Relaxed structures from a DFT study of these cases:
- Cu on Ga's site with added H near the interface of amorphous Al2O3 on amorphous InGaZnO4
- Cu on Ga's site near the interface of amorphous Al2O3 on amorphous InGaZnO4

They can include metastable forms and reference structures, such as a clean host or a free molecule. Learned potentials proposed many of the starting structures, and made any amorphous part.

A periodic cell (Al52CuGa19HIn20O158Zn20, net moment 1 μB), relaxed in r2SCAN:
271
Lattice="11 0 0 0 11 0 0 0 25.6374" pbc="T T T"
O 7.589 9.484 0.247
Ga 8.314 3.75 0.326
O 0.294 9.922 0.275
In 2.588 3.951 0.496
Zn 6.944 0.254 0.666
Zn 3.578 0.524 0.669
O 5.735 7.199 0.76
Ga 5.71 5.302 1.095
O 8.972 5.324 1.132
In 3.578 7.494 1.11
In 9.418 9.084 1.082
O 5.875 3.224 1.198
In 10.942 6.146 1.179
O 1.384 7.713 1.181
O 3.854 5.367 1.357
O 3.097 2.199 1.625
O 9.092 2.657 1.63
O 3.352 9.804 1.596
Zn 10.996 2.9 1.655
O 0.431 0.979 1.769
Zn 1.478 9.63 1.879
O 0.917 4.49 2.209
O 5.838 0.283 2.351
O 8.808 10.596 2.491
Ga 5.802 2.108 2.589
O 9.642 7.544 2.589
O 6.385 5.531 2.905
Zn 8.445 5.812 2.984
Ga 10.381 0.3 3.099
O 4.233 7.681 3.136
Ga 2.824 2.013 3.41
Zn 8.827 2.861 3.515
O 0.409 9.729 3.542
In 4.28 9.864 3.482
O 1.044 6.729 3.814
O 7.139 2.075 3.885
O 4.572 2.669 3.89
Zn 4.936 4.675 3.96
Ga 1.325 4.874 3.992
Ga 10.725 7.998 4.032
O 2.911 0.346 4.114
In 7.366 10.893 4.139
O 9.316 4.527 4.288
In 5.998 7.29 4.292
O 1.627 2.989 4.359
Zn 2.861 7.133 4.389
O 6.034 9.345 4.42
O 10.083 1.447 4.508
O 3.175 5.175 4.609
O 7.88 6.867 5.052
Zn 1.63 10.246 5.06
O 2.969 8.874 5.215
Ga 5.671 2.378 5.497
O 8.735 10.022 5.492
Zn 0.073 2.909 5.623
O 6.1 4.205 5.553
O 10.614 8.107 5.85
O 6.418 0.78 5.928
O 0.792 4.838 5.912
In 8.22 4.948 5.98
O 4.983 6.848 6.121
In 2.738 3.983 6.378
In 9.741 0.498 6.499
O 4.098 2.29 6.613
In 8.588 8.216 6.638
Zn 0.205 6.451 6.737
O 0.771 10.696 6.738
O 9.669 2.588 7.028
In 3.827 8.29 7.029
O 1.436 2.451 7.153
Zn 2.671 0.887 7.281
Zn 5.589 5.379 7.294
O 9.331 6.248 7.412
O 1.7 7.556 7.611
O 3.994 10.38 7.607
In 6.204 10.778 7.715
O 7.361 4.352 7.802
O 6.918 8.777 7.825
Ga 0.718 9.156 7.797
O 3.942 4.514 8.038
O 8.326 0.37 8.102
In 8.037 2.5 8.518
Ga 4.415 2.713 8.505
O 10.003 8.971 8.55
O 6.025 1.8 8.65
In 0.162 2.985 8.741
Zn 8.441 5.458 9.031
O 4.074 8.158 9.147
O 5.888 6.096 9.165
O 3.206 1.376 9.28
O 1.773 9.659 9.298
O 10.818 1.065 9.479
Zn 2.199 7.4 9.579
Ga 3.731 9.997 9.555
O 9.397 3.769 9.656
In 6.23 8.09 9.709
O 5.642 10.294 9.908
In 9.235 10.859 9.918
O 1.641 3.805 9.952
Zn 1.472 0.374 10.075
Ga 9.923 7.85 10.072
Ga 4.623 5.248 10.174
O 8.255 7.029 10.216
O 4.576 3.397 10.34
O 0.4 6.831 10.311
Zn 6.05 1.248 10.558
O 8.013 1.468 10.588
Ga 2.899 2.729 10.87
O 3.066 6.143 10.865
O 9.69 9.335 11.229
In 1.133 5.189 11.468
O 3.3 9.81 11.46
O 1.995 1.333 11.618
In 9.166 2.8 11.721
O 5.521 5.748 11.846
Zn 7.546 6.244 11.951
Cu 4.309 7.203 12.04
O 5.834 8.403 12.048
O 5.194 1.185 12.249
O 10.927 3.647 12.293
Zn 5.063 10.253 12.294
O 8.146 4.513 12.381
O 2.967 3.826 12.537
O 10.111 1.026 12.78
Ga 2.168 9.248 12.811
Ga 0.9 1.261 13.031
Ga 9.736 8.932 13.033
O 8.29 7.73 13.195
O 0.526 8.295 13.164
H 2.513 3.344 13.264
Zn 4.501 4.799 13.285
O 3.241 7.9 13.44
O 0.832 5.57 13.54
Ga 5.971 1.974 13.671
O 7.83 2.168 13.745
Ga 6.686 8.441 13.768
O 1.625 10.701 13.831
O 5.923 3.774 13.997
Al 7.77 4.057 14.041
O 6.347 10.229 14.039
Al 0.112 4.028 14.079
O 1.182 2.568 14.256
Al 0.741 7.032 14.437
O 9.562 9.918 14.554
In 9.318 1.044 14.779
O 9.467 3.893 14.805
O 7.451 5.604 14.987
O 4.147 5.76 15.095
Al 3.656 7.588 15.202
O 5.76 7.654 15.225
O 5.377 1.459 15.395
O 10.273 7.242 15.395
O 3.319 9.377 15.521
O 2.018 6.853 15.598
Al 1.93 10.46 15.561
Al 6.29 10.958 15.649
O 3.12 3.45 15.814
Al 5.815 5.78 15.8
Al 8.725 6.484 15.915
O 0.717 4.304 15.975
Al 2.471 5.12 16.017
Al 9.912 8.947 16.002
Al 1.456 2.542 16.077
O 7.914 0.335 16.233
O 2.249 0.976 16.317
O 10.566 1.932 16.332
O 8.281 8.213 16.336
Al 4.642 2.797 16.411
O 0.529 9.669 16.375
Al 9.821 3.605 16.637
O 5.741 4.183 16.737
O 5.682 9.787 16.791
Al 6.606 8.238 16.978
O 8.979 5.204 17.128
O 8.079 2.882 17.181
O 4.036 7.62 17.231
Al 4.031 9.371 17.166
O 6.672 6.412 17.367
Al 7.299 4.434 17.58
Al 7.943 1.233 17.766
O 2.541 5.295 17.791
O 4.305 1.995 17.934
O 1.555 2.625 18.041
O 2.807 10.226 17.96
Al 1.046 9.63 18.135
Al 2.667 1.078 18.199
Al 2.839 6.94 18.365
O 10.326 3.536 18.46
O 1.418 7.956 18.517
O 6.511 0.633 18.601
Al 1.234 4.36 18.649
O 10.254 9.14 18.604
Al 10.915 1.847 18.735
O 6.866 8.546 18.718
O 9.342 0.865 18.775
O 0.879 0.273 18.858
O 0.161 5.756 18.911
Al 9.492 5.071 19.226
Al 7.263 6.832 19.167
O 7.526 4.783 19.306
O 9.004 6.857 19.334
Al 10.753 7.464 19.28
Al 5.14 1.595 19.49
Al 6.375 10.071 19.656
Al 9.466 10.322 19.677
O 4.69 9.359 19.815
O 3.374 0.986 19.945
O 3.504 6.766 19.976
O 1.955 4.261 20.342
O 5.993 6.434 20.343
O 0.476 1.969 20.489
O 6.014 2.886 20.46
O 7.954 10.133 20.502
Al 0.981 0.228 20.755
Al 6.185 4.687 20.803
Al 4.914 7.836 20.825
O 5.657 0.439 20.868
O 2.083 9.789 20.864
Al 3.792 10.501 20.91
O 9.801 4.726 20.955
O 0.152 7.513 21.01
Al 2.987 5.523 21.092
O 10.423 10.44 21.113
Al 1.356 3.044 21.503
O 4.415 4.636 21.684
Al 6.622 1.709 21.826
Al 0.07 5.819 21.829
Al 1.704 8.194 21.807
O 6.239 8.632 21.795
O 3.596 8.195 22.077
O 1.826 6.276 22.182
Al 7.599 9.614 22.161
O 8.293 2.371 22.258
O 7.218 4.899 22.321
Al 8.899 4.221 22.41
O 2.731 2.482 22.53
O 1.027 0.489 22.558
O 0.46 3.994 22.656
O 3.916 10.942 22.742
Al 4.178 3.411 22.942
Al 10.622 10.257 22.898
O 7.027 0.129 23.04
O 9.09 9.098 23.017
O 5.652 2.454 23.141
O 9.796 5.969 23.1
Al 2.515 0.858 23.308
O 0.788 8.879 23.305
Al 6.606 5.78 23.745
Al 4.165 7.912 23.691
Al 5.382 10.808 23.749
O 5.04 6.437 23.757
Al 9.283 7.485 23.79
Al 8.708 1.715 23.874
O 10.022 0.546 24.211
O 9.334 3.555 24.226
Al 0.12 3.936 24.348
O 7.607 7.165 24.275
O 5.321 9.146 24.38
O 4.086 3.495 24.71
O 2.826 8.025 24.813
O 2.171 0.534 24.968
Al 5.738 2.66 25.032
Al 1.056 8.402 25.043
O 6.718 4.607 25.123
O 5.216 0.829 25.223
O 7.526 1.963 25.198
O 1.003 5.154 25.24
O 10.281 7.672 25.258
Al 6.555 8.218 25.255
O 0.61 2.584 25.371
Al 0.47 0.749 25.519

A periodic cell (Al52CuGa19HIn20O158Zn20, charge +3), relaxed in HSE06:
271
Lattice="11 0 0 0 11 0 0 0 25.6374" pbc="T T T"
O 7.568 9.422 0.249
O 0.241 9.889 0.229
Ga 8.3 3.701 0.29
In 2.564 3.896 0.463
Zn 6.892 0.19 0.614
Zn 3.504 0.535 0.611
O 5.714 7.17 0.716
Ga 5.659 5.237 0.99
In 9.41 9.03 1.038
O 8.995 5.248 1.114
In 10.946 6.101 1.051
In 3.523 7.448 1.056
O 1.368 7.686 1.095
O 5.807 3.111 1.163
O 3.821 5.34 1.267
O 3.318 9.816 1.524
O 3.054 2.17 1.643
O 9.078 2.593 1.57
Zn 10.982 2.869 1.627
O 0.39 0.932 1.736
Zn 1.458 9.614 1.796
O 0.908 4.479 2.167
O 5.825 0.175 2.361
O 9.767 7.472 2.47
Ga 5.743 2.013 2.566
O 8.827 10.452 2.559
O 6.373 5.372 2.75
Zn 8.586 5.707 2.976
O 4.242 7.718 3.024
Ga 10.399 0.217 3.086
Ga 2.778 1.956 3.426
Zn 8.763 2.741 3.427
In 4.261 9.867 3.365
O 0.491 9.697 3.519
O 7.1 1.965 3.837
O 1.269 6.768 3.781
In 6.129 7.215 3.785
O 4.553 2.552 3.921
Zn 4.968 4.564 3.875
Ga 1.441 4.904 3.899
Ga 10.868 7.927 3.878
In 7.361 10.865 4.149
O 2.922 0.305 4.166
O 9.365 4.326 4.306
O 1.629 2.99 4.367
O 10.094 1.39 4.473
Zn 3.081 7.079 4.533
O 6.012 9.266 4.456
O 3.249 5.097 4.566
O 7.943 6.726 4.699
Zn 1.7 10.063 5.073
O 3.168 8.855 5.27
Zn 10.9 3.123 5.422
O 6.172 4.086 5.423
Ga 5.638 2.301 5.517
O 8.642 10.095 5.613
O 5.213 6.783 5.668
O 10.509 8.069 5.65
O 0.791 4.903 5.789
O 6.431 0.761 5.992
In 8.219 4.762 5.954
In 8.498 8.104 6.28
In 4.976 8.684 6.326
In 9.809 0.589 6.438
In 2.679 4.025 6.362
Zn 0.02 6.44 6.58
O 4.125 2.409 6.785
O 0.815 10.638 6.755
O 9.634 2.768 6.949
Zn 5.587 5.337 6.903
Zn 2.352 0.965 7.169
O 1.377 2.59 7.201
O 9.095 6.241 7.256
O 6.828 8.658 7.528
O 4.495 10.292 7.491
O 3.795 5.174 7.686
O 1.276 7.39 7.72
O 7.188 4.269 7.763
In 6.659 10.773 7.817
Ga 0.67 9.1 7.945
O 8.582 0.6 8.113
Ga 4.448 2.253 8.619
In 7.972 2.574 8.665
In 0.01 3.125 8.674
O 9.995 9.13 8.752
O 6.072 1.548 8.951
Zn 8.2 5.58 8.973
Ga 3.559 10.051 9.024
O 3.175 0.948 9.058
O 6.073 6.193 9.147
Zn 1.659 6.245 9.172
O 1.774 9.763 9.278
Ga 4.504 5.339 9.379
O 9.309 3.936 9.632
O 1.445 4.264 9.748
O 10.823 1.33 9.786
In 6.497 8.138 9.784
O 4.448 8.693 9.806
O 4.194 3.542 9.93
O 7.083 10.136 9.991
In 9.224 10.912 10.04
Zn 1.466 0.497 10.125
O 3.301 6.347 10.342
O 8.33 7.102 10.322
Ga 9.938 8.03 10.257
O 0.276 6.849 10.48
O 8.139 1.639 10.694
Zn 6.398 0.783 10.893
Ga 2.566 3.334 10.903
Cu 3.461 7.988 11.149
H 3.227 5.407 11.498
O 9.883 9.478 11.455
O 2.182 1.662 11.628
In 9.405 2.962 11.674
O 3.076 9.648 11.801
In 0.96 5.785 12.047
O 5.159 1.333 12.233
O 3.005 4.676 12.178
Zn 7.925 6.358 12.181
O 5.661 7.842 12.215
O 0.19 3.824 12.343
O 5.889 6.406 12.363
O 8.367 4.57 12.491
O 2.546 7.304 12.538
Zn 3.617 0.334 12.577
O 10.173 1.229 12.877
Ga 0.96 1.426 13.076
Zn 4.584 5.199 13.314
O 8.245 7.958 13.292
Ga 2.097 9.018 13.275
Ga 9.688 9.131 13.266
Ga 5.934 2.108 13.689
O 0.389 8.387 13.674
O 7.75 2.219 13.812
Ga 6.542 8.529 13.791
O 1.928 10.948 13.787
O 5.92 3.952 13.877
O 0.223 5.764 13.936
Al 7.815 4.073 14.082
O 6.293 10.271 14.077
Al 0.065 4.042 14.237
O 1.142 2.637 14.369
O 9.554 10.092 14.795
In 9.261 1.177 14.872
O 9.451 3.679 14.928
Al 0.524 7.129 14.944
O 3.123 9.084 14.897
O 7.56 5.626 15.051
O 4.173 5.796 15.212
O 5.297 1.516 15.349
O 5.706 7.659 15.307
Al 3.745 7.552 15.563
Al 2.145 10.444 15.646
O 2.06 6.801 15.667
Al 6.196 10.986 15.654
Al 5.901 5.739 15.772
O 3.131 3.479 15.851
O 10.207 7.329 16.017
Al 1.471 2.56 16.132
O 0.713 4.31 16.102
Al 2.469 5.084 16.1
Al 8.58 6.589 16.242
O 7.79 0.407 16.271
O 2.342 1.04 16.283
Al 9.841 9.106 16.316
O 0.634 9.675 16.284
Al 4.63 2.809 16.429
O 8.151 8.38 16.364
O 10.608 1.901 16.526
O 5.785 4.167 16.717
Al 9.81 3.558 16.751
O 5.508 9.809 16.788
Al 6.523 8.306 16.945
O 8.941 5.13 17.237
O 8.084 2.826 17.326
O 6.753 6.442 17.327
O 3.968 7.697 17.378
Al 7.287 4.346 17.643
O 2.821 10.169 17.58
Al 7.884 1.172 17.842
O 4.354 1.992 17.942
O 2.537 5.27 17.858
Al 4.269 9.351 17.938
Al 1.075 9.629 18.002
Al 2.696 1.1 18.135
O 1.604 2.616 18.054
Al 2.726 6.903 18.42
O 10.169 9.17 18.35
O 10.373 3.533 18.524
O 1.382 8.007 18.549
Al 10.929 1.794 18.607
O 6.485 0.528 18.696
O 9.355 0.824 18.744
Al 1.172 4.33 18.652
O 6.672 8.514 18.728
O 0.949 0.216 18.775
O 0.142 5.784 18.862
Al 9.475 5.092 19.183
Al 7.2 6.808 19.166
O 8.954 6.901 19.25
Al 10.712 7.469 19.214
O 7.446 4.809 19.337
Al 5.142 1.536 19.495
Al 9.488 10.302 19.607
O 4.546 9.368 19.693
Al 6.383 9.985 19.848
O 3.382 0.89 19.854
O 3.455 6.751 19.997
O 0.481 1.898 20.398
O 1.874 4.257 20.353
O 5.951 6.417 20.378
O 6.004 2.829 20.461
O 8.022 10.149 20.494
Al 0.992 0.187 20.682
Al 6.158 4.646 20.811
Al 4.85 7.779 20.789
O 2.101 9.768 20.843
O 5.581 0.38 20.915
O 9.753 4.764 20.904
O 0.121 7.505 20.945
O 10.483 10.313 21.009
Al 3.767 10.509 20.963
Al 2.942 5.475 21.101
Al 1.279 2.99 21.46
O 6.207 8.814 21.473
O 4.377 4.583 21.666
Al 6.614 1.685 21.825
Al 0.035 5.816 21.77
Al 1.672 8.179 21.766
O 3.612 8.217 22.039
Al 7.615 9.627 22.139
O 8.28 2.345 22.233
O 1.787 6.279 22.159
O 7.205 4.849 22.309
Al 8.909 4.201 22.377
O 0.981 0.474 22.485
O 2.672 2.46 22.491
O 0.347 3.924 22.598
Al 10.616 10.231 22.828
O 3.856 10.939 22.758
Al 4.139 3.348 22.916
O 7.015 0.105 23.013
O 9.075 9.067 22.966
O 5.606 2.381 23.126
O 9.781 5.941 23.059
Al 2.44 0.849 23.283
O 0.774 8.864 23.253
Al 6.596 5.733 23.719
O 5.051 6.44 23.678
Al 9.272 7.454 23.738
Al 4.149 7.898 23.659
Al 5.356 10.811 23.708
Al 8.691 1.697 23.847
O 9.995 0.514 24.15
O 9.299 3.529 24.211
O 7.59 7.139 24.206
O 5.37 9.113 24.249
Al 0.089 3.879 24.305
O 4.052 3.429 24.681
O 2.82 8.03 24.766
O 2.098 0.509 24.929
Al 5.704 2.588 25.013
Al 1.036 8.39 24.986
O 6.685 4.566 25.107
O 5.189 0.766 25.212
O 7.495 1.917 25.16
O 1.011 5.083 25.169
O 10.27 7.64 25.19
Al 6.542 8.178 25.204
O 0.564 2.543 25.345
Al 0.403 0.717 25.485

A periodic cell (Al52CuGa19HIn20O158Zn20, charge +3), relaxed in HSE06:
271
Lattice="11 0 0 0 11 0 0 0 25.6374" pbc="T T T"
O 0.25 9.895 0.225
Ga 8.307 3.721 0.292
O 7.57 9.421 0.253
In 2.572 3.909 0.454
Zn 6.904 0.193 0.608
Zn 3.507 0.546 0.613
O 5.721 7.161 0.722
Ga 5.662 5.234 1.02
In 9.418 9.04 1.036
O 8.996 5.272 1.121
In 10.951 6.11 1.062
In 3.533 7.453 1.058
O 1.373 7.697 1.102
O 5.807 3.123 1.161
O 3.821 5.348 1.266
O 3.344 9.809 1.513
O 3.037 2.184 1.629
O 9.087 2.622 1.573
Zn 10.995 2.877 1.616
O 0.394 0.943 1.723
Zn 1.478 9.639 1.784
O 0.912 4.487 2.183
O 5.852 0.185 2.37
O 9.764 7.486 2.485
O 8.844 10.472 2.542
Ga 5.79 2.03 2.568
O 6.383 5.37 2.793
Zn 8.596 5.731 2.989
O 4.257 7.709 3.037
Ga 10.409 0.241 3.084
Ga 2.799 1.984 3.416
Zn 8.799 2.774 3.44
In 4.284 9.868 3.358
O 0.509 9.724 3.505
O 7.136 1.986 3.836
O 1.283 6.787 3.771
O 4.578 2.577 3.895
Ga 1.463 4.925 3.902
In 6.11 7.191 3.861
Ga 10.89 7.959 3.867
Zn 5.022 4.565 3.974
O 2.939 0.318 4.113
In 7.371 10.862 4.122
O 9.382 4.367 4.326
O 1.67 3.013 4.401
O 10.131 1.444 4.452
Zn 3.073 7.109 4.532
O 6.027 9.245 4.462
O 3.276 5.126 4.589
O 7.934 6.733 4.76
Zn 1.722 10.11 5.056
O 3.189 8.893 5.249
Ga 5.603 2.27 5.516
Zn 10.918 3.187 5.478
O 6.163 4.053 5.554
O 10.551 8.115 5.638
O 8.7 10.129 5.562
O 0.851 4.953 5.799
O 5.168 6.749 5.78
O 6.396 0.711 5.921
In 8.234 4.812 5.971
In 2.708 3.983 6.318
In 8.551 8.157 6.29
In 4.98 8.699 6.334
In 9.793 0.665 6.412
Zn 0.108 6.506 6.584
O 4.03 2.249 6.669
O 0.834 10.744 6.721
O 9.629 2.802 6.965
Zn 2.419 1.041 7.133
Zn 5.652 5.391 7.112
O 1.361 2.651 7.25
O 9.216 6.297 7.252
O 6.854 8.71 7.494
O 4.487 10.293 7.506
O 1.361 7.579 7.641
O 7.321 4.413 7.847
In 6.595 10.858 7.796
O 4.012 4.511 7.931
Ga 0.669 9.262 7.899
O 8.54 0.632 8.072
Ga 4.39 2.562 8.576
In 7.998 2.628 8.651
O 9.999 9.127 8.713
O 6.013 1.719 8.84
In 0.072 3.084 8.791
Zn 8.492 5.573 8.973
O 5.841 6.3 9.016
O 3.197 1.085 9.07
Ga 3.564 10.192 9.054
Zn 1.782 6.928 9.308
O 1.786 9.815 9.295
Ga 4.451 5.319 9.619
O 10.797 1.229 9.748
O 9.388 3.921 9.704
In 6.49 8.158 9.663
O 4.461 8.848 9.875
O 7.016 10.18 9.915
O 1.476 4.091 10.029
In 9.171 10.888 9.979
Zn 1.505 0.586 10.146
Ga 9.912 8.031 10.232
O 4.356 3.552 10.261
O 8.303 7.087 10.253
O 3.272 6.495 10.354
O 0.247 6.833 10.489
O 8.05 1.606 10.623
Zn 6.263 0.844 10.77
Ga 2.76 3.334 11.187
Cu 3.653 8.071 11.257
O 9.813 9.461 11.406
O 2.196 1.614 11.716
In 0.669 5.213 11.672
In 9.148 2.746 11.869
O 3.1 9.678 11.894
Zn 7.893 6.361 12.145
O 5.146 1.326 12.238
O 5.714 7.811 12.158
O 5.87 6.362 12.305
O 10.98 3.432 12.439
O 2.768 4.648 12.473
O 8.367 4.588 12.492
H 2.697 6.45 12.631
Zn 3.58 0.387 12.674
O 2.992 7.369 12.796
O 10.105 0.961 12.919
Ga 0.86 1.429 13.057
Ga 9.699 9.144 13.229
Zn 4.49 5.102 13.268
O 8.258 7.944 13.263
Ga 2.095 9.094 13.35
O 0.425 8.347 13.538
Ga 5.955 2.1 13.668
O 7.795 2.218 13.719
O 0.219 5.646 13.665
Ga 6.554 8.504 13.771
O 5.922 3.941 13.857
O 1.883 10.959 13.851
Al 7.796 4.109 14.085
O 6.31 10.246 14.069
Al 0.038 3.987 14.269
O 1.06 2.545 14.428
Al 0.507 6.992 14.71
O 9.547 10.005 14.814
In 9.281 1.099 14.911
O 9.402 3.683 14.961
O 7.538 5.636 15.044
O 3.127 9.118 14.952
O 4.173 5.776 15.229
O 5.309 1.505 15.326
O 5.715 7.65 15.289
O 2.033 6.762 15.499
Al 3.723 7.535 15.513
Al 6.186 10.962 15.643
Al 2.133 10.453 15.696
O 3.12 3.458 15.842
Al 5.88 5.735 15.777
O 10.227 7.256 15.837
O 0.707 4.328 16.041
Al 2.475 5.082 16.04
Al 1.467 2.559 16.151
Al 8.615 6.549 16.188
O 7.773 0.419 16.26
O 2.342 1.045 16.323
Al 9.893 9.015 16.29
O 0.63 9.668 16.313
Al 4.621 2.79 16.42
O 8.196 8.306 16.419
O 10.573 1.894 16.56
O 5.781 4.14 16.694
Al 9.747 3.532 16.776
O 5.522 9.784 16.783
Al 6.539 8.273 16.942
O 8.919 5.132 17.241
O 6.696 6.41 17.348
O 3.925 7.688 17.339
O 8.053 2.826 17.356
O 2.817 10.167 17.609
Al 7.255 4.36 17.654
Al 7.87 1.163 17.848
O 2.497 5.284 17.807
O 4.352 1.987 17.944
Al 4.265 9.328 17.92
Al 1.073 9.617 18.031
O 1.587 2.627 18.059
Al 2.69 1.102 18.156
Al 2.722 6.894 18.412
O 10.177 9.134 18.368
O 10.354 3.534 18.527
Al 10.912 1.791 18.616
Al 1.16 4.34 18.645
O 1.38 7.992 18.568
O 6.473 0.512 18.691
O 9.341 0.808 18.748
O 6.664 8.499 18.726
O 0.937 0.216 18.787
O 0.122 5.78 18.868
Al 9.458 5.087 19.203
Al 7.19 6.798 19.172
Al 10.702 7.461 19.241
O 8.941 6.89 19.284
O 7.439 4.799 19.35
Al 5.139 1.529 19.498
Al 9.483 10.283 19.606
O 4.539 9.357 19.683
Al 6.375 9.972 19.844
O 3.375 0.894 19.866
O 3.462 6.735 19.982
O 1.879 4.26 20.339
O 0.472 1.901 20.406
O 5.948 6.409 20.389
O 6.002 2.819 20.465
O 8.016 10.133 20.491
Al 0.982 0.187 20.689
Al 6.152 4.638 20.82
Al 4.846 7.772 20.784
O 2.093 9.765 20.843
O 5.577 0.369 20.912
O 9.752 4.749 20.921
O 0.114 7.496 20.967
O 10.474 10.311 21.014
Al 3.763 10.499 20.961
Al 2.945 5.473 21.097
Al 1.288 2.995 21.454
O 6.198 8.808 21.473
O 4.376 4.575 21.664
Al 6.612 1.673 21.828
Al 0.04 5.801 21.789
Al 1.668 8.176 21.771
O 3.609 8.213 22.033
Al 7.609 9.618 22.137
O 8.276 2.341 22.239
O 1.795 6.279 22.158
O 7.194 4.846 22.319
Al 8.891 4.198 22.384
O 0.976 0.47 22.491
O 2.677 2.451 22.483
O 0.383 3.943 22.601
Al 10.61 10.227 22.832
O 3.855 10.929 22.758
Al 4.141 3.341 22.913
O 7.008 0.097 23.011
O 9.071 9.064 22.969
O 5.608 2.375 23.128
O 9.783 5.934 23.074
Al 2.441 0.844 23.28
O 0.772 8.863 23.257
Al 6.59 5.735 23.729
O 5.044 6.436 23.677
Al 9.272 7.452 23.744
Al 4.147 7.896 23.656
Al 5.353 10.806 23.712
Al 8.696 1.701 23.853
O 9.993 0.513 24.153
O 9.303 3.532 24.206
O 7.588 7.14 24.208
Al 0.093 3.892 24.302
O 5.369 9.108 24.255
O 4.058 3.431 24.677
O 2.821 8.027 24.765
O 2.104 0.513 24.929
Al 5.709 2.591 25.013
Al 1.039 8.392 24.989
O 6.693 4.573 25.118
O 5.194 0.767 25.216
O 7.5 1.92 25.165
O 1.01 5.092 25.179
O 10.271 7.645 25.196
Al 6.543 8.175 25.212
O 0.566 2.55 25.333
Al 0.407 0.723 25.478
